Relaxed crystal structures

PdBr2 (P21/c), relaxed in r2SCAN+rVV10:
{"group": "P2_1/c", "cell": {"a": 5.899, "b": 3.941, "c": 6.823, "beta": 106.96}, "sites": [["Pd", "2a", 0, 0, 0], ["Br", "4e", 0.2591, 0.2477, 0.3164]]}

PdBr2 (C2/m), relaxed in r2SCAN:
{"group": "C2/m", "cell": {"a": 7.579, "b": 3.564, "c": 7.16, "beta": 114.47}, "sites": [["Pd", "2a", 0, 0, 0], ["Br", "4i", 0.5644, 0, 0.255]]}

PdBrCl (P-1), relaxed in r2SCAN+rVV10:
{"group": "P-1", "cell": {"a": 3.921, "b": 6.908, "c": 6.674, "alpha": 92.02, "beta": 109.17, "gamma": 62.28}, "sites": [["Pd", "1a", 0, 0, 0], ["Pd", "1c", 0, 0.5, 0], ["Br", "2i", 0.1585, 0.2177, 0.2779], ["Cl", "2i", 0.851, 0.281, 0.7533]]}

Pd2BrCl3 (P1), relaxed in r2SCAN+rVV10:
{"group": "P1", "cell": {"a": 6.492, "b": 3.745, "c": 6.385, "alpha": 88.65, "beta": 101.18, "gamma": 71.64}, "sites": [["Pd", "1a", 0, 0, 0], ["Pd", "1a", -0.0007, 0.0005, 0.5054], ["Br", "1a", 0.2759, 0.0442, 0.3073], ["Cl", "1a", 0.7408, 0.2976, 0.197], ["Cl", "1a", 0.7386, 0.9597, 0.7022], ["Cl", "1a", 0.2624, 0.6978, 0.8081]]}

Pd5Br2Cl8 (C2/m), relaxed in r2SCAN+rVV10:
{"group": "C2/m", "cell": {"a": 10.952, "b": 16.689, "c": 3.816, "beta": 94.11}, "sites": [["Pd", "4g", 0, 0.1057, 0], ["Pd", "4g", 0, 0.3076, 0], ["Pd", "2d", 0, 0.5, 0.5], ["Br", "4i", 0.1375, 0, 0.2221], ["Cl", "8j", 0.1285, 0.2066, 0.228], ["Cl", "8j", 0.1253, 0.4033, 0.2705]]}

Pd3BrCl5 (P-1), relaxed in r2SCAN+rVV10:
{"group": "P-1", "cell": {"a": 9.883, "b": 11.578, "c": 3.839, "alpha": 95.17, "beta": 91.67, "gamma": 73.1}, "sites": [["Pd", "1a", 0, 0, 0], ["Pd", "2i", 0.6599, 0.1656, 0.0319], ["Pd", "2i", 0.3252, 0.3404, -0.0328], ["Pd", "1g", 0, 0.5, 0.5], ["Br", "2i", 0.8718, 0.188, 0.3346], ["Cl", "2i", 0.2169, 0.0365, 0.0913], ["Cl", "2i", 0.5383, 0.3659, 0.1773], ["Cl", "2i", 0.5417, 0.8481, 0.281], ["Cl", "2i", 0.2033, 0.5221, 0.2566], ["Cl", "2i", 0.8783, 0.6848, 0.2924]]}

PdCl2 (P-1), relaxed in r2SCAN+rVV10:
{"group": "P-1", "cell": {"a": 9.844, "b": 11.368, "c": 3.773, "alpha": 95.11, "beta": 92.09, "gamma": 73.72}, "sites": [["Pd", "1a", 0, 0, 0], ["Pd", "2i", 0.6632, 0.1651, 0.0172], ["Pd", "2i", 0.3252, 0.3404, -0.0205], ["Pd", "1g", 0, 0.5, 0.5], ["Cl", "2i", 0.872, 0.1841, 0.2885], ["Cl", "2i", 0.2151, 0.0374, 0.1422], ["Cl", "2i", 0.5408, 0.3652, 0.1941], ["Cl", "2i", 0.5437, 0.8508, 0.2693], ["Cl", "2i", 0.205, 0.5254, 0.268], ["Cl", "2i", 0.8802, 0.6865, 0.2812]]}

Pd3BrCl5 (P1), relaxed in r2SCAN+rVV10:
{"group": "P1", "cell": {"a": 9.876, "b": 11.634, "c": 3.836, "alpha": 96.13, "beta": 92.08, "gamma": 73.08}, "sites": [["Pd", "1a", 0, 0, 0], ["Pd", "1a", 0.651, 0.1707, 0.0312], ["Pd", "1a", 0.3167, 0.3465, -0.0161], ["Pd", "1a", 0.991, 0.5026, 0.5148], ["Pd", "1a", 0.6646, 0.6597, 0.0451], ["Pd", "1a", 0.3308, 0.8367, -0.0162], ["Br", "1a", 0.8673, 0.1872, 0.3291], ["Br", "1a", 0.7744, 0.9579, 0.8894], ["Cl", "1a", 0.5314, 0.3718, 0.1902], ["Cl", "1a", 0.4479, 0.1599, 0.7175], ["Cl", "1a", 0.1954, 0.5266, 0.2878], ["Cl", "1a", 0.1121, 0.3204, 0.7279], ["Cl", "1a", 0.8704, 0.6846, 0.3012], ["Cl", "1a", 0.7858, 0.4795, 0.7423], ["Cl", "1a", 0.5312, 0.8469, 0.3052], ["Cl", "1a", 0.4494, 0.6358, 0.8371], ["Cl", "1a", 0.2153, 0.0401, 0.1096], ["Cl", "1a", 0.1278, 0.8216, 0.6826]]}

Pd5Br2Cl8 (Cm), relaxed in r2SCAN+rVV10:
{"group": "Cm", "cell": {"a": 11.009, "b": 16.54, "c": 3.851, "beta": 94.7}, "sites": [["Pd", "4b", 0, 0.1052, 0], ["Pd", "4b", 0.0003, 0.3069, -0.0188], ["Pd", "2a", -0.0095, 0.5, 0.5128], ["Br", "2a", 0.1241, 0, 0.2948], ["Br", "2a", 0.8499, 0, 0.8574], ["Cl", "4b", 0.1399, 0.2066, 0.1592], ["Cl", "4b", 0.8842, 0.2048, 0.7035], ["Cl", "4b", 0.1162, 0.4023, 0.293], ["Cl", "4b", 0.8674, 0.4031, 0.7449]]}

Pd5Br2Cl8 (C2/m), relaxed in r2SCAN+rVV10:
{"group": "C2/m", "cell": {"a": 10.667, "b": 16.403, "c": 3.875, "beta": 91.32}, "sites": [["Pd", "4g", 0, 0.1082, 0], ["Pd", "4h", 0, 0.3027, 0.5], ["Pd", "2b", 0, 0.5, 0], ["Br", "4i", 0.1353, 0, 0.2276], ["Cl", "8j", 0.1288, 0.2055, 0.2549], ["Cl", "8j", 0.1262, 0.4011, 0.257]]}

Pd5Br2Cl8 (P-1), relaxed in r2SCAN+rVV10:
{"group": "P-1", "cell": {"a": 9.812, "b": 9.761, "c": 3.875, "alpha": 89.77, "beta": 90.92, "gamma": 113.91}, "sites": [["Pd", "1a", 0, 0, 0], ["Pd", "2i", 0.7979, 0.2012, 0.5156], ["Pd", "2i", 0.6023, 0.3953, 0.0027], ["Br", "2i", 0.0384, 0.2369, 0.2789], ["Cl", "2i", 0.2283, 0.0234, 0.2301], ["Cl", "2i", 0.827, 0.4246, 0.252], ["Cl", "2i", 0.4299, 0.83, 0.2468], ["Cl", "2i", 0.6262, 0.626, 0.221]]}

Pd3BrCl5 (P-1), relaxed in r2SCAN+rVV10:
{"group": "P-1", "cell": {"a": 7.311, "b": 14.653, "c": 3.854, "alpha": 88.16, "beta": 91.48, "gamma": 95.29}, "sites": [["Pd", "2i", 0.1773, 0.0915, 0.0114], ["Pd", "2i", 0.4995, 0.2545, 0.5165], ["Pd", "2i", 0.8261, 0.4152, 0.0084], ["Br", "2i", 0.1342, 0.9329, 0.2316], ["Cl", "2i", 0.4636, 0.1096, 0.2817], ["Cl", "2i", 0.7898, 0.7629, 0.2418], ["Cl", "2i", 0.7895, 0.2725, 0.2762], ["Cl", "2i", 0.4629, 0.6013, 0.245], ["Cl", "2i", 0.1248, 0.4375, 0.2331]]}
